Relaxed structures from a DFT study of Cu on Zr's site in free-standing monolayer 1T-ZrS2

They can include metastable forms and reference structures, such as a clean host or a free molecule. Learned potentials proposed many of the starting structures, and made any amorphous part.

A slab (CuS72Zr35, net moment 1 μB), relaxed in HSE06:
108
Lattice="22.0655 0 0 -11.0328 19.1093 0 0 0 19" pbc="T T F"
S 2.033 1.174 7.588
S 5.643 1.086 7.823
S 3.762 4.345 7.824
S -0.113 4.25 7.92
S 7.437 4.294 7.941
S -7.409 16.886 7.92
S 9.245 1.061 8.009
S -1.867 7.425 8.032
S 1.831 7.454 7.989
S 5.541 7.477 8.009
S -5.537 13.78 8.033
S -3.662 16.968 7.989
S 12.916 1.05 8.111
S 14.751 4.223 8.116
S 18.385 4.183 8.099
S 11.086 4.259 8.05
S 12.895 7.446 8.081
S 16.558 7.419 8.076
S 9.231 7.472 8.051
S -3.688 10.611 8.055
S -0.009 10.621 8.051
S 3.682 10.646 8.077
S 14.703 10.632 8.077
S 7.367 10.662 8.112
S 11.032 10.665 8.117
S -1.839 13.792 8.051
S 1.851 13.808 8.113
S 12.814 13.831 8.1
S 0.028 16.976 8.077
S 5.521 13.851 8.197
S 3.723 16.966 8.197
S 20.298 0.849 8.328
S 16.649 0.982 8.269
S 9.175 13.929 8.271
S 10.884 17.159 8.334
S 7.375 16.997 8.391
Zr 3.637 0.07 9.053
Zr 1.879 3.115 9.053
Zr 5.532 3.195 9.265
Zr 7.337 0.002 9.4
Zr 9.205 3.185 9.426
Zr 0.015 6.325 9.412
Zr 3.669 6.354 9.402
Zr 7.36 6.38 9.426
Zr -5.548 15.961 9.411
Cu 0.005 0.007 9.498
Zr 11.033 0 9.496
Zr -1.786 3.094 9.5
Zr 12.887 3.184 9.528
Zr -3.655 6.332 9.499
Zr 11.043 6.376 9.492
Zr 14.729 6.364 9.517
Zr -1.843 9.536 9.481
Zr 1.831 9.541 9.468
Zr -5.516 9.555 9.5
Zr 5.516 9.555 9.497
Zr 9.201 9.569 9.529
Zr 12.876 9.575 9.518
Zr -3.696 12.746 9.48
Zr -0.011 12.734 9.503
Zr -7.376 12.777 9.501
Zr -1.855 15.925 9.468
Zr -9.246 16.013 9.5
Zr 14.728 0 9.593
Zr 16.58 3.151 9.585
Zr 3.672 12.729 9.568
Zr 7.363 12.756 9.593
Zr 11.017 12.784 9.588
Zr 1.827 15.925 9.567
Zr 5.499 15.915 9.729
Zr 9.152 15.996 9.945
Zr 7.395 19.04 9.941
S 3.658 2.112 10.604
S 0.152 1.96 10.673
S 1.858 5.182 10.726
S -5.616 18.129 10.726
S -9.263 18.263 10.669
S 7.309 2.144 10.796
S 5.512 5.258 10.797
S 11.004 2.134 10.917
S -1.781 5.28 10.899
S 9.181 5.301 10.881
S 12.871 5.318 10.945
S 0.001 8.446 10.881
S 3.666 8.448 10.883
S -3.67 8.479 10.922
S 7.35 8.463 10.917
S 11.04 8.488 10.946
S 14.72 8.499 10.944
S 1.802 11.638 10.944
S -5.525 11.692 10.923
S -1.862 11.665 10.916
S -7.351 14.928 10.9
S -3.718 14.888 10.88
S -0.053 14.852 10.944
S -1.884 18.061 10.882
S 14.694 2.141 11.006
S 16.569 5.329 10.965
S 5.491 11.633 10.985
S 9.2 11.655 11.007
S 12.9 11.684 10.966
S 1.787 18.049 10.984
S 18.441 2.222 11.077
S 3.595 14.816 11.052
S 11.145 14.86 11.079
S 7.268 14.764 11.172
S 5.387 18.023 11.171
S 8.991 17.933 11.412

A slab (CuS72Zr35, net moment 1 μB), relaxed in HSE06:
108
Lattice="22.0655 0 0 -11.0328 19.1093 0 0 0 19" pbc="T T F"
S 9.746 14.289 7.927
S 10.768 16.101 7.881
S 5.482 1.037 7.972
S 9.195 1.039 8.014
S 3.627 4.233 8.01
S 7.351 4.244 7.976
S 11.048 4.245 8.009
S 14.734 4.231 8.046
S -1.829 7.433 8.04
S 1.813 7.431 8.005
S 5.522 7.429 7.959
S 12.888 7.432 8.017
S 16.561 7.43 8.043
S 9.203 7.467 8.006
S -3.669 10.62 8.048
S -0.012 10.639 8.024
S 3.67 10.65 8.009
S -7.412 16.905 8.022
S -3.674 16.973 8.024
S 12.906 1.036 8.075
S 16.585 1.031 8.103
S 1.692 1.091 8.07
S -0.021 4.243 8.094
S 18.422 4.227 8.092
S 14.742 10.615 8.066
S 7.349 10.743 8.1
S 11.048 10.68 8.076
S 12.976 13.719 8.125
S -5.498 13.777 8.065
S -1.831 13.815 8.052
S 1.836 13.848 8.054
S 0.021 16.981 8.076
S 3.721 16.975 8.148
S 20.312 1.078 8.151
S 5.591 13.799 8.185
S 7.408 16.921 8.254
Zr 7.298 0.009 9.445
Zr 5.468 3.166 9.387
Zr 9.177 3.171 9.407
Zr 3.64 6.314 9.41
Zr 7.357 6.348 9.418
Zr 11.034 6.36 9.436
Zr 1.827 9.54 9.422
Zr 5.477 9.464 9.378
Zr 12.911 9.514 9.446
Zr -7.497 19.103 9.359
Zr 11.023 0.016 9.482
Zr 18.5 0.029 9.512
Zr 12.883 3.178 9.462
Zr 16.597 3.179 9.494
Zr -3.649 6.335 9.472
Zr 14.736 6.345 9.466
Zr -0.004 6.357 9.499
Zr -5.48 9.524 9.487
Zr -1.834 9.538 9.471
Zr 9.204 9.562 9.457
Zr -7.283 12.705 9.547
Zr -3.665 12.738 9.491
Zr -0.03 12.737 9.481
Zr 3.585 12.764 9.45
Zr -5.496 15.946 9.452
Zr -1.835 15.943 9.501
Zr 14.749 0.019 9.565
Cu -0.004 0.3 9.609
Zr -1.764 3.139 9.616
Zr 1.764 3.128 9.56
Zr 11.179 12.716 9.605
Zr -9.139 15.864 9.574
Zr 1.835 15.96 9.564
Zr 5.512 15.968 9.635
Zr 7.123 12.618 9.764
Zr 9.187 15.991 9.88
S -9.385 18.067 10.697
S 7.333 2.135 10.843
S 5.516 5.297 10.831
S 3.688 8.498 10.846
S 7.339 8.487 10.845
S -5.576 18.063 10.842
S 3.697 2.072 10.863
S 11.01 2.147 10.884
S 14.707 2.155 10.937
S 9.184 5.308 10.851
S 12.86 5.317 10.883
S 16.551 5.316 10.918
S 1.875 5.375 10.916
S -3.657 8.493 10.915
S 0.022 8.523 10.899
S 11.029 8.495 10.878
S 14.712 8.478 10.906
S -1.816 11.674 10.92
S 1.838 11.665 10.895
S 9.213 11.725 10.888
S -3.689 14.876 10.913
S -0.02 14.858 10.937
S -1.87 18.072 10.896
S 9.39 18.187 10.913
S 18.378 2.123 10.983
S -1.842 5.382 10.956
S -5.446 11.643 10.955
S 5.393 11.585 11.013
S 12.946 11.623 10.977
S 3.641 14.827 10.978
S -7.318 14.857 10.955
S 1.82 18.073 10.96
S 5.542 18.08 11.01
S 0.027 2.351 11.119
S 7.348 14.793 11.079
S 11.117 14.802 11.081

A slab (CuS72Zr35, charge -1), relaxed in HSE06:
108
Lattice="22.0655 0 0 -11.0328 19.1093 0 0 0 19" pbc="T T F"
S 2.043 1.18 7.599
S 5.644 1.084 7.843
S 3.76 4.346 7.844
S -0.103 4.249 7.933
S 7.433 4.292 7.949
S -7.405 16.896 7.931
S 9.243 1.057 8.02
S -1.86 7.423 8.042
S 1.831 7.453 8.009
S 5.537 7.477 8.022
S -5.534 13.787 8.041
S -3.663 16.968 8.007
S 12.912 1.047 8.115
S 14.748 4.222 8.111
S 18.39 4.18 8.095
S 11.085 4.257 8.052
S 12.895 7.445 8.078
S 16.56 7.418 8.075
S 9.229 7.472 8.053
S -3.685 10.612 8.06
S -0.007 10.622 8.067
S 3.679 10.647 8.095
S 14.704 10.633 8.075
S 7.362 10.658 8.117
S 11.029 10.661 8.112
S -1.837 13.792 8.066
S 1.849 13.806 8.135
S 12.815 13.836 8.095
S 0.027 16.972 8.093
S 5.511 13.844 8.205
S 3.713 16.96 8.203
S 20.299 0.845 8.313
S 16.643 0.978 8.26
S 9.168 13.924 8.261
S 10.881 17.158 8.313
S 7.365 16.992 8.384
Zr 3.634 0.074 9.076
Zr 1.881 3.111 9.077
Zr 5.534 3.195 9.285
Zr 7.337 0.001 9.419
Zr 9.207 3.185 9.43
Zr 0.015 6.321 9.433
Zr 3.67 6.353 9.421
Zr 7.362 6.38 9.431
Zr -5.551 15.962 9.431
Cu -0.001 0 9.498
Zr 11.033 0 9.507
Zr -1.778 3.08 9.499
Zr 12.889 3.184 9.527
Zr -3.652 6.326 9.498
Zr 11.045 6.376 9.491
Zr 14.732 6.363 9.512
Zr -1.844 9.533 9.492
Zr 1.831 9.539 9.486
Zr -5.516 9.555 9.498
Zr 5.516 9.555 9.51
Zr 9.202 9.57 9.53
Zr 12.877 9.576 9.513
Zr -3.699 12.746 9.49
Zr -0.012 12.733 9.523
Zr -7.38 12.783 9.497
Zr -1.856 15.925 9.484
Zr -9.254 16.029 9.498
Zr 14.729 -0.001 9.591
Zr 16.584 3.148 9.57
Zr 3.671 12.729 9.59
Zr 7.364 12.756 9.593
Zr 11.018 12.788 9.57
Zr 1.826 15.924 9.587
Zr 5.499 15.914 9.726
Zr 9.153 15.999 9.927
Zr 7.399 19.036 9.926
S 3.665 2.115 10.622
S 0.15 1.951 10.685
S 1.861 5.183 10.746
S -5.613 18.129 10.744
S -9.269 18.263 10.684
S 7.318 2.148 10.81
S 5.519 5.263 10.811
S 11.008 2.138 10.922
S -1.785 5.272 10.903
S 9.187 5.303 10.883
S 12.875 5.319 10.943
S -0.001 8.446 10.896
S -3.674 8.475 10.923
S 3.669 8.45 10.9
S 7.355 8.464 10.924
S 11.045 8.49 10.944
S 14.72 8.499 10.94
S -5.53 11.691 10.923
S -1.866 11.663 10.928
S -7.359 14.928 10.902
S -3.718 14.886 10.894
S -1.88 18.062 10.897
S 14.699 2.143 11.001
S 16.569 5.324 10.958
S 1.802 11.637 10.964
S 5.498 11.634 10.997
S 9.206 11.659 11.003
S 12.896 11.688 10.958
S -0.054 14.852 10.963
S 1.791 18.054 10.994
S 18.44 2.215 11.068
S 3.602 14.82 11.068
S 11.139 14.863 11.068
S 7.276 14.767 11.166
S 5.393 18.028 11.165
S 8.994 17.932 11.401

A slab (CuS72Zr35, charge -1), relaxed in HSE06:
108
Lattice="22.0655 0 0 -11.0328 19.1093 0 0 0 19" pbc="T T F"
S 2.127 1.077 7.654
S -0.147 4.322 7.934
S 3.772 4.323 7.865
S 5.602 1.049 7.989
S 7.38 4.256 8.049
S 1.85 7.47 8.032
S -7.377 16.879 8.05
S 9.241 1.061 8.088
S 11.049 4.25 8.125
S 18.294 4.251 8.106
S 5.523 7.447 8.085
S 9.201 7.439 8.125
S 16.52 7.429 8.125
S -1.894 7.459 8.072
S -3.692 10.623 8.101
S 0.01 10.635 8.089
S 3.696 10.644 8.123
S 14.699 10.601 8.128
S -5.514 13.782 8.105
S -1.823 13.797 8.103
S 1.871 13.813 8.144
S -3.657 16.956 8.074
S 0.037 16.982 8.121
S 12.917 1.064 8.152
S 14.717 4.242 8.179
S 12.87 7.427 8.151
S 7.359 10.632 8.166
S 11.024 10.617 8.163
S 5.546 13.838 8.206
S 9.178 13.816 8.242
S 12.86 13.774 8.164
S 10.99 16.88 8.234
S 3.735 16.985 8.196
S 16.674 1.029 8.3
S 7.394 17.096 8.338
S 20.516 1.095 8.47
Zr 1.875 3.083 8.947
Zr -7.443 19.102 9.306
Zr 5.501 3.148 9.401
Zr 0.034 6.368 9.423
Zr 9.182 3.17 9.516
Zr 20.096 3.374 9.527
Zr 3.654 6.343 9.483
Zr 7.332 6.36 9.512
Zr -1.827 9.571 9.506
Zr 1.845 9.561 9.523
Zr -3.683 12.751 9.539
Zr 0.008 12.756 9.546
Zr -5.533 15.933 9.533
Zr -1.837 15.928 9.53
Zr -3.712 19.089 9.486
Zr -0.007 19.102 9.548
Zr 14.733 0 9.591
Zr 12.857 3.186 9.582
Zr 11.011 6.374 9.568
Zr 14.689 6.378 9.603
Zr -3.725 6.464 9.55
Zr -5.543 9.607 9.553
Zr 5.526 9.554 9.556
Zr 9.188 9.562 9.586
Zr 12.861 9.569 9.582
Zr 3.696 12.738 9.599
Zr -7.381 12.788 9.561
Zr 11.042 12.768 9.61
Zr 1.862 15.933 9.588
Zr -9.221 16.013 9.633
Zr 16.516 3.174 9.657
Zr 7.389 12.764 9.656
Zr 5.562 15.909 9.686
Zr 9.261 15.993 9.744
Zr 7.403 19.066 9.953
S -0.248 1.567 10.065
Cu 11.067 18.231 10.153
S 3.493 2.167 10.686
S 1.809 5.133 10.723
S 7.296 2.132 10.904
S 5.476 5.252 10.892
S 3.654 8.44 10.941
S 0.005 8.471 10.915
S -5.524 18.083 10.876
S 11.004 2.122 10.986
S 9.163 5.29 10.965
S 12.853 5.308 11.019
S -1.795 5.377 10.968
S 16.556 5.358 11.025
S -3.66 8.516 10.982
S 7.336 8.454 10.988
S 11.028 8.477 11.014
S 14.717 8.508 11.011
S 5.491 11.634 11.03
S -5.491 11.673 10.991
S -1.83 11.672 10.963
S 1.829 11.659 10.986
S 12.896 11.663 11.024
S -7.283 14.833 11.007
S -3.662 14.867 10.964
S -0.004 14.861 10.986
S -1.84 18.05 10.955
S 1.837 18.055 11.01
S 14.682 2.127 11.052
S 18.414 2.263 11.111
S 9.205 11.641 11.055
S 7.316 14.807 11.124
S 11.089 14.811 11.113
S 3.66 14.853 11.052
S -8.914 18.01 11.057
S 5.459 18.042 11.163
S 9.084 17.911 11.346

A slab (CuS72Zr35, net moment 1 μB), relaxed in HSE06:
108
Lattice="22.0655 0 0 -11.0328 19.1093 0 0 0 19" pbc="T T F"
S 2.086 1.091 7.608
S 3.776 4.33 7.838
S 5.631 1.066 7.915
S -0.159 4.295 7.958
S 7.392 4.269 8.023
S 1.842 7.46 8.027
S -7.405 16.835 8.019
S -3.657 16.952 8.032
S 9.244 1.067 8.053
S 12.92 1.071 8.129
S 11.055 4.262 8.115
S 18.283 4.256 8.113
S -1.896 7.445 8.078
S 16.517 7.43 8.136
S 5.528 7.451 8.076
S 9.209 7.453 8.134
S -3.698 10.611 8.098
S 0.007 10.623 8.076
S 3.698 10.637 8.114
S 14.689 10.604 8.15
S -5.53 13.763 8.095
S -1.825 13.786 8.076
S 1.873 13.803 8.12
S 0.039 16.979 8.086
S 14.719 4.247 8.181
S 12.869 7.439 8.168
S 7.371 10.637 8.179
S 11.026 10.636 8.207
S 5.559 13.828 8.201
S 12.84 13.783 8.21
S 3.741 16.984 8.173
S 16.668 1.034 8.283
S 9.198 13.851 8.312
S 7.434 17.065 8.362
S 20.581 1.082 8.54
S 10.979 17.027 8.461
Zr 1.904 3.102 8.934
Zr 3.632 0.018 9.143
Zr 5.52 3.162 9.366
Zr 0.034 6.363 9.428
Zr -3.699 19.087 9.448
Zr 9.187 3.172 9.493
Zr 20.063 3.386 9.531
Zr 3.659 6.348 9.47
Zr 7.337 6.361 9.505
Zr -1.824 9.567 9.499
Zr 1.842 9.555 9.511
Zr -3.675 12.746 9.519
Zr 0.007 12.747 9.522
Zr -5.511 15.935 9.486
Zr -1.832 15.921 9.492
Zr -0.011 19.102 9.511
Zr 12.849 3.189 9.574
Zr 11.011 6.371 9.579
Zr 14.683 6.379 9.614
Zr -3.726 6.472 9.564
Zr 5.52 9.546 9.552
Zr 9.187 9.55 9.613
Zr -5.54 9.6 9.56
Zr 12.862 9.558 9.616
Zr 3.686 12.73 9.584
Zr -7.362 12.765 9.58
Zr 1.853 15.924 9.555
Zr 3.674 19.107 9.573
Zr 16.495 3.187 9.672
Zr 7.374 12.741 9.668
Zr 11.039 12.738 9.685
Zr -9.179 15.944 9.664
Zr 5.539 15.903 9.66
Zr 9.217 15.935 9.875
Zr 7.34 19.08 9.899
S -0.221 1.599 10.15
Cu 11.032 18.346 10.402
S 3.523 2.129 10.624
S 1.824 5.12 10.712
S -5.55 18.097 10.803
S 7.294 2.122 10.867
S 5.478 5.239 10.871
S 3.652 8.435 10.933
S 0.007 8.466 10.911
S -1.829 11.675 10.947
S -3.664 14.875 10.93
S -1.845 18.048 10.915
S 10.998 2.111 10.963
S 14.671 2.115 11.044
S 9.158 5.279 10.958
S 12.85 5.299 11.023
S -1.798 5.368 10.977
S 16.553 5.354 11.035
S 7.327 8.447 10.992
S -3.657 8.52 10.99
S 11.025 8.47 11.037
S 14.725 8.504 11.028
S 5.481 11.633 11.029
S -5.481 11.679 10.994
S 1.825 11.658 10.969
S -7.262 14.848 11.014
S -0.008 14.861 10.955
S 3.651 14.855 11.029
S 1.83 18.048 10.981
S -8.903 18.066 10.973
S 18.401 2.247 11.102
S 9.188 11.636 11.091
S 12.913 11.66 11.062
S 5.454 18.044 11.144
S 7.274 14.797 11.159
S 11.113 14.813 11.177
S 9.028 17.931 11.392

A slab (CuS72Zr35, net moment 1 μB), relaxed in HSE06:
108
Lattice="22.0655 0 0 -11.0328 19.1093 0 0 0 19" pbc="T T F"
S 20.068 1.163 7.809
S 11.042 16.8 7.808
S 7.284 16.946 7.889
S 16.462 1.112 7.973
S 18.357 4.298 8.039
S 9.193 13.701 7.971
S 12.901 13.748 8.037
S 1.8 13.779 8.031
S 5.484 13.764 7.987
S 3.629 16.976 7.987
S 9.172 1.099 8.115
S 12.819 1.091 8.054
S 11.017 4.263 8.138
S 14.697 4.277 8.1
S -1.852 7.402 8.111
S 1.847 7.391 8.126
S 5.537 7.393 8.116
S 9.2 7.41 8.138
S 12.88 7.436 8.144
S -3.703 10.601 8.124
S -0.026 10.59 8.081
S 3.668 10.581 8.06
S 7.354 10.556 8.054
S 11.052 10.59 8.099
S -5.548 13.804 8.109
S -1.874 13.791 8.08
S -3.708 17.013 8.125
S -0.035 16.995 8.059
S 0.193 4.152 8.227
S 7.333 4.234 8.211
S 16.557 7.428 8.153
S 14.712 10.625 8.153
S -7.339 17.2 8.225
S 5.445 1.078 8.289
S 3.656 4.176 8.29
Cu 10.189 18.624 8.882
Zr 20.143 3.147 9.294
Zr 12.798 15.872 9.292
Zr 9.197 15.971 9.312
Zr 7.397 19.089 9.315
Zr 7.353 12.777 9.417
Zr 5.513 15.922 9.401
Zr 3.709 19.089 9.418
Zr 16.523 3.148 9.486
Zr 12.876 3.181 9.528
Zr -0.058 6.4 9.54
Zr -1.848 9.566 9.549
Zr 1.826 9.56 9.507
Zr 5.53 9.604 9.517
Zr 9.193 9.561 9.528
Zr -3.672 12.726 9.548
Zr -0.008 12.735 9.505
Zr 3.664 12.74 9.455
Zr 10.987 12.736 9.485
Zr -5.519 15.858 9.538
Zr -1.84 15.91 9.506
Zr 1.833 15.912 9.454
Zr 0.05 19.097 9.516
Zr 7.467 0.01 9.55
Zr 9.226 3.206 9.611
Zr 7.39 6.387 9.611
Zr 11.062 6.387 9.583
Zr 14.723 6.368 9.581
Zr 18.383 6.367 9.615
Zr 3.742 6.461 9.552
Zr 12.876 9.567 9.58
Zr 16.545 9.552 9.578
Zr 14.705 12.736 9.614
Zr 5.576 3.219 9.741
S 0.956 0.553 9.825
Zr 1.925 3.439 9.915
Zr -7.09 19.055 9.914
S 18.442 2.082 10.827
S 7.339 14.857 10.814
S 11.025 14.931 10.825
S 5.502 18.036 10.815
S 9.037 17.957 10.783
S 14.73 2.084 10.921
S -1.823 5.2 10.927
S 1.843 11.683 10.926
S 5.506 11.698 10.905
S 9.17 11.715 10.919
S -7.441 14.931 10.925
S 0.006 14.864 10.925
S 3.676 14.862 10.867
S 1.851 18.028 10.905
S 11.07 2.102 10.983
S 9.216 5.321 11.038
S 12.881 5.288 10.999
S 16.553 5.257 10.986
S -3.663 8.492 11.013
S 0.01 8.486 10.973
S 3.677 8.522 10.978
S 7.355 8.536 10.984
S 11.02 8.511 10.999
S 14.709 8.493 11.014
S -5.51 11.692 11.012
S -1.828 11.685 10.981
S 12.829 11.707 10.985
S -3.678 14.875 10.971
S -1.814 18.033 10.977
S -9.262 18.186 11.05
S 0.085 1.996 11.054
S 7.428 2.102 11.069
S 5.535 5.381 11.07
S 3.736 2.156 11.192
S 1.847 5.453 11.165
S -5.386 17.982 11.164

A slab (CuS72Zr35, charge -2, net moment 1 μB), relaxed in HSE06:
108
Lattice="22.0655 0 0 -11.0328 19.1093 0 0 0 19" pbc="T T F"
S 2.02 1.166 7.758
S 5.602 1.07 7.923
S 3.728 4.316 7.92
S 9.23 1.052 8.023
S -0.059 4.253 7.985
S 7.408 4.276 7.964
S 11.068 4.251 8.026
S 1.822 7.45 8.036
S 12.892 7.443 8.042
S 5.526 7.468 8.019
S 9.216 7.459 8.023
S -7.379 16.932 7.988
S -3.671 16.963 8.041
S 12.893 1.044 8.084
S 14.735 4.232 8.065
S 18.401 4.21 8.076
S -1.844 7.431 8.064
S 16.568 7.429 8.063
S -3.675 10.619 8.078
S -0.009 10.621 8.087
S 3.667 10.638 8.085
S 7.351 10.644 8.079
S 11.033 10.645 8.062
S 14.718 10.635 8.063
S -5.52 13.798 8.067
S -1.84 13.793 8.089
S 1.836 13.801 8.123
S 12.847 13.833 8.076
S 0.012 16.967 8.09
S 20.237 0.921 8.2
S 16.588 1.005 8.165
S 5.501 13.829 8.153
S 9.165 13.865 8.163
S 3.692 16.961 8.156
S 7.341 16.979 8.241
S 10.916 17.07 8.202
Zr 3.591 0.047 9.262
Zr 1.837 3.088 9.258
Zr 5.512 3.182 9.335
Zr 7.324 0.002 9.441
Zr 9.198 3.182 9.428
Zr 3.664 6.342 9.436
Zr 7.354 6.374 9.425
Cu 0.015 0.009 9.485
Zr 11.032 0 9.498
Zr -1.757 3.042 9.498
Zr 16.594 3.149 9.506
Zr 12.891 3.18 9.488
Zr -3.646 6.317 9.499
Zr 0.009 6.313 9.487
Zr 11.043 6.376 9.454
Zr 14.734 6.363 9.478
Zr -1.845 9.53 9.517
Zr 1.833 9.536 9.505
Zr -5.517 9.555 9.497
Zr 5.516 9.555 9.493
Zr 9.199 9.574 9.484
Zr 12.877 9.579 9.477
Zr -3.701 12.748 9.521
Zr -0.011 12.733 9.539
Zr -7.386 12.793 9.5
Zr 11.023 12.796 9.503
Zr -1.858 15.929 9.511
Zr -5.562 15.962 9.489
Zr -9.277 16.065 9.5
Zr 14.741 -0.001 9.556
Zr 3.678 12.735 9.564
Zr 7.369 12.767 9.551
Zr 1.835 15.928 9.567
Zr 5.519 15.926 9.657
Zr 9.193 16.024 9.739
Zr 7.439 19.061 9.739
S 0.119 2.047 10.798
S 3.692 2.133 10.755
S 7.339 2.15 10.839
S 1.868 5.248 10.829
S 5.531 5.283 10.836
S -5.556 18.104 10.833
S -9.204 18.191 10.798
S 11.019 2.143 10.907
S -1.812 5.28 10.919
S 9.195 5.31 10.869
S 12.871 5.318 10.907
S 16.552 5.312 10.93
S -3.685 8.476 10.933
S 0.001 8.465 10.929
S 3.682 8.465 10.908
S 7.365 8.472 10.902
S 11.04 8.489 10.906
S 14.706 8.491 10.918
S -5.535 11.681 10.934
S 12.874 11.679 10.929
S -7.368 14.901 10.921
S -3.703 14.878 10.933
S -1.861 18.066 10.913
S 14.703 2.147 10.956
S 18.412 2.178 11.01
S 1.818 11.65 10.967
S 5.507 11.642 10.968
S -1.859 11.666 10.953
S 9.21 11.66 10.953
S 3.625 14.832 11.028
S -0.034 14.858 10.97
S 11.091 14.855 11.009
S 1.802 18.057 10.972
S 7.303 14.791 11.072
S 5.428 18.038 11.074
S 9.004 17.939 11.242

A slab (CuS72Zr35, charge -2, net moment 1 μB), relaxed in HSE06:
108
Lattice="22.0655 0 0 -11.0328 19.1093 0 0 0 19" pbc="T T F"
S 2.032 1.175 7.772
S 5.605 1.075 7.938
S 3.732 4.318 7.941
S 9.229 1.054 8.035
S -0.051 4.255 7.998
S 7.406 4.276 7.981
S 11.067 4.251 8.035
S 12.892 7.442 8.048
S 5.525 7.465 8.037
S 9.215 7.458 8.034
S -7.374 16.939 7.993
S -3.668 16.967 8.048
S 12.891 1.045 8.088
S 14.735 4.233 8.069
S 18.402 4.212 8.081
S -1.839 7.431 8.075
S 1.826 7.448 8.054
S 16.569 7.429 8.069
S -3.671 10.619 8.083
S -0.006 10.62 8.098
S 3.668 10.635 8.098
S 7.35 10.64 8.087
S 11.033 10.643 8.066
S 14.719 10.633 8.066
S -5.516 13.801 8.069
S -1.838 13.793 8.095
S 1.837 13.8 8.13
S 12.849 13.83 8.076
S 0.012 16.968 8.095
S 20.242 0.925 8.197
S 16.585 1.008 8.163
S 5.498 13.824 8.156
S 9.165 13.86 8.16
S 3.689 16.96 8.156
S 7.337 16.977 8.233
S 10.921 17.069 8.195
Zr 3.595 0.048 9.274
Zr 1.839 3.09 9.278
Zr 5.514 3.183 9.357
Zr 9.199 3.183 9.44
Zr 7.356 6.375 9.441
Zr 7.325 0.004 9.454
Zr 11.033 0.001 9.506
Cu 22.063 -0.001 9.503
Zr -1.756 3.042 9.502
Zr 12.891 3.18 9.493
Zr 16.592 3.151 9.509
Zr -3.645 6.316 9.505
Zr 0.01 6.316 9.502
Zr 3.666 6.342 9.459
Zr 11.044 6.376 9.465
Zr 14.734 6.364 9.482
Zr -1.844 9.532 9.527
Zr 1.836 9.536 9.52
Zr -5.515 9.555 9.502
Zr 5.517 9.555 9.507
Zr 9.199 9.574 9.492
Zr 12.878 9.579 9.48
Zr -3.699 12.747 9.524
Zr -0.009 12.734 9.546
Zr -7.385 12.795 9.5
Zr 11.025 12.794 9.504
Zr -1.857 15.931 9.516
Zr -5.559 15.96 9.495
Zr -9.277 16.067 9.497
Zr 3.678 12.734 9.573
Zr 7.369 12.768 9.553
Zr 1.834 15.928 9.572
Zr 3.709 19.107 9.555
Zr 5.519 15.926 9.654
Zr 9.194 16.02 9.726
Zr 7.439 19.061 9.729
S 0.112 2.041 10.807
S 3.695 2.132 10.773
S 1.868 5.249 10.848
S -5.553 18.101 10.843
S -9.209 18.185 10.803
S 7.346 2.15 10.855
S 11.023 2.143 10.916
S -1.815 5.278 10.928
S 5.536 5.286 10.857
S 9.199 5.311 10.882
S 12.874 5.318 10.914
S 16.551 5.309 10.936
S -3.685 8.477 10.94
S 0.001 8.466 10.943
S 3.684 8.469 10.926
S 7.368 8.475 10.916
S 11.043 8.491 10.912
S 14.707 8.492 10.923
S -5.535 11.681 10.936
S 12.874 11.681 10.931
S -7.368 14.899 10.922
S -3.702 14.878 10.938
S -1.857 18.065 10.922
S 14.705 2.145 10.959
S 18.411 2.173 11.009
S 5.51 11.646 10.977
S -1.859 11.668 10.961
S 1.819 11.653 10.978
S 9.211 11.663 10.957
S 3.629 14.835 11.032
S -0.033 14.859 10.976
S 11.088 14.857 11.004
S 1.806 18.058 10.977
S 7.305 14.794 11.068
S 5.432 18.038 11.07
S 9.008 17.939 11.228
